Relaxed surfaces of Cs3LaV2O8 (P-3m1)

Miller indices refer to the conventional cell with roughly a = 6.3 Å, c = 8.5 Å. A slab's termination, or an adsorbate's site, needn't be the most stable one. Unless it was free, the lattice is the bulk crystal's, which may come from another functional.

A (0001) slab (12 Cs, 4 La, 32 O and 8 V atoms), relaxed in r2SCAN with the first 26 atoms held:
56
Lattice="6.2558 0 0 0 10.8353 0 0 0 33.0868" pbc="T T F"
O 0 1.969 13.766
O 1.423 4.433 13.766
O 4.833 4.433 13.766
O 3.128 7.386 13.766
O 1.705 9.851 13.766
O 4.551 9.851 13.766
Cs 3.128 1.806 14.192
Cs 0 7.224 14.192
V 0 3.612 14.333
V 3.128 9.029 14.333
O 0 3.612 15.988
O 3.128 9.029 15.988
Cs 0 0 16.543
Cs 3.128 5.418 16.543
O 3.128 1.806 17.099
O 0 7.224 17.099
V 3.128 1.806 18.753
V 0 7.224 18.753
Cs 0 3.612 18.895
Cs 3.128 9.029 18.895
O 1.705 0.984 19.321
O 4.551 0.984 19.321
O 3.128 3.449 19.321
O 1.423 6.402 19.321
O 4.833 6.402 19.321
O 0 8.867 19.321
Cs 0 10.595 8.512
O 3.128 1.625 8.718
O 0 7.501 8.819
Cs 0 3.683 10.239
V 3.128 1.708 10.366
V 0 7.265 10.451
Cs 3.128 8.922 10.647
O 1.691 0.89 10.922
O 4.565 0.89 10.922
O 3.128 3.345 10.952
O 1.411 6.399 10.979
O 4.845 6.399 10.979
O 0 8.868 11.122
La 3.128 5.366 12.303
La 0 0.026 12.426
La 3.128 5.391 20.661
La 0 0.052 20.784
O 3.128 7.385 21.965
O 0 2.072 22.135
O 1.717 9.854 22.107
O 4.539 9.854 22.107
O 1.437 4.528 22.165
O 4.819 4.528 22.165
Cs 0 7.331 22.439
V 3.128 8.988 22.636
V 0 3.71 22.721
Cs 3.128 1.735 22.848
O 3.128 8.752 24.268
O 0 3.792 24.369
Cs 3.128 5.658 24.575

A (0001) slab (6 Cs, 2 La, 16 O and 4 V atoms), relaxed in r2SCAN with the first 13 atoms held:
28
Lattice="6.2558 0 0 -3.1279 5.4176 0 0 0 32.5313" pbc="T T F"
O 0 1.969 13.766
O -1.423 4.433 13.766
O 1.423 4.433 13.766
Cs 3.128 1.806 14.192
V 0 3.612 14.333
O 0 3.612 15.988
Cs 0 0 16.543
O 3.128 1.806 17.099
V 3.128 1.806 18.753
Cs 0 3.612 18.895
O 1.705 0.984 19.321
O 4.551 0.984 19.321
O 3.128 3.449 19.321
Cs 0 0 8.563
O 3.128 1.806 8.672
V 3.128 1.806 10.341
O 1.694 0.978 10.9
O 4.562 0.978 10.9
O 3.128 3.462 10.9
Cs 0 3.612 10.873
La 0 0 12.489
La 0 0 20.862
O 0 1.975 22.096
O -1.418 4.43 22.096
O 1.418 4.43 22.096
V 0 3.612 22.67
Cs 3.128 1.806 23.539
O 0 3.612 24.31

A (01-12) slab (12 Cs, 4 La, 32 O and 8 V atoms), relaxed in r2SCAN with the first 24 atoms held:
56
Lattice="6.2558 0 0 0 13.6815 0 0 0 29.8341" pbc="T T F"
Cs 3.128 2.866 12.504
O 1.423 8.475 12.756
O 4.833 8.475 12.756
V 0 9.472 12.808
Cs 0 0 13.263
La 3.128 6.841 13.263
V 0 4.21 13.718
O 1.423 5.207 13.77
O 4.833 5.207 13.77
Cs 3.128 10.816 14.023
O 0 10.427 14.261
O 3.128 1.091 14.806
O 0 3.2 15.028
O 3.128 7.546 15.573
Cs 0 7.156 15.811
V 3.128 0.081 16.116
O 1.705 12.765 16.064
O 4.551 12.765 16.064
Cs 3.128 4.291 16.571
La 0 11.131 16.571
V 3.128 8.5 17.026
O 1.705 9.497 17.078
O 4.551 9.497 17.078
Cs 0 1.425 17.33
O 3.128 6.251 8.366
Cs 0 12.324 9.028
O 3.128 12.438 9.182
O 1.675 4.212 9.617
O 4.581 4.212 9.617
V 3.128 5.178 9.598
La 0 2.633 10.048
O 1.65 0.883 10.3
O 4.606 0.883 10.3
Cs 0 6.681 10.304
Cs 3.128 9.772 10.391
V 3.128 13.605 10.4
O 3.128 6.161 11.05
O 0 10.441 11.443
O 3.128 12.777 11.861
O 0 3.207 12.286
O 3.128 1.084 17.548
O 0 5.195 17.973
O 3.128 7.531 18.391
O 0 11.811 18.784
V 0 4.367 19.434
Cs 0 8.2 19.443
O 1.478 3.407 19.534
O 4.778 3.407 19.534
Cs 3.128 11.292 19.53
La 3.128 1.658 19.786
O 1.453 0.079 20.218
O 4.803 0.079 20.218
V 0 12.794 20.236
O 0 5.534 20.652
Cs 3.128 5.648 20.806
O 0 11.722 21.468

A (01-11) slab (18 Cs, 6 La, 48 O and 12 V atoms), relaxed in r2SCAN with the first 38 atoms held:
84
Lattice="10.4362 0 0 3.7499 11.9363 0 0 0 30.0162" pbc="T T F"
Cs 10.429 0.002 12.5
Cs 12.304 5.97 12.5
O 10.941 3.12 12.595
O 12.816 9.088 12.595
Cs 3.75 2.101 12.735
Cs 5.625 8.069 12.735
O 6.995 1.081 12.876
O 8.87 7.049 12.876
Cs 7.507 4.199 12.971
Cs 9.382 10.167 12.971
V 7.394 0.956 14.563
O 5.18 4.93 14.553
V 9.269 6.924 14.563
O 7.055 10.898 14.553
O 8.701 2.037 14.944
O 9.723 5.29 14.944
O 10.576 8.005 14.944
O 11.598 11.258 14.944
La 10.843 3.151 15.008
La 12.718 9.119 15.008
O 1.527 1.012 15.073
O 2.549 4.265 15.073
O 3.402 6.98 15.073
O 4.424 10.233 15.073
O 6.069 1.372 15.463
V 3.856 5.346 15.453
O 7.944 7.34 15.463
V 5.731 11.314 15.453
Cs 3.743 2.103 17.045
Cs 5.618 8.071 17.045
O 4.255 5.221 17.14
O 6.13 11.189 17.14
Cs 7.5 4.201 17.281
Cs 9.375 10.169 17.281
O 10.745 3.182 17.421
O 12.62 9.15 17.421
Cs 9.382 0.331 17.517
Cs 11.257 6.299 17.517
Cs 3.7 2.324 8.385
Cs 5.501 7.939 8.375
O 6.804 10.955 8.42
O 4.81 5.068 8.678
Cs 4.091 11.816 8.901
O 1.362 2.666 10.008
O 3.342 8.964 10.002
V 7.428 10.751 9.964
V 5.591 4.838 10.133
O 6.978 5.942 10.22
O 7.917 9.073 10.216
O 8.737 11.911 10.248
O 6.007 3.112 10.272
La 9.037 7.004 10.549
La 7.041 1.057 10.576
O 9.189 2.113 10.594
O 10.084 4.846 10.559
O 11.125 8.166 10.557
O 11.961 10.913 10.591
V 10.504 3.209 10.905
V 12.412 9.262 10.903
O 6.185 11.101 11.035
O 4.58 5.209 11.406
O 8.545 7.061 18.61
O 6.94 1.168 18.981
V 11.149 3.008 19.113
V 13.057 9.061 19.111
O 1.164 1.357 19.425
O 3.935 10.157 19.422
La 6.084 11.212 19.44
O 2 4.104 19.459
La 4.088 5.266 19.467
O 3.041 7.424 19.457
O 7.117 9.157 19.744
O 4.388 0.359 19.768
O 5.207 3.197 19.8
O 6.146 6.328 19.796
V 7.534 7.432 19.883
O 9.783 3.306 20.014
O 11.762 9.604 20.008
V 5.697 1.519 20.053
Cs 9.034 0.453 21.115
O 8.315 7.202 21.338
O 6.321 1.315 21.597
Cs 7.624 4.331 21.641
Cs 9.425 9.946 21.631
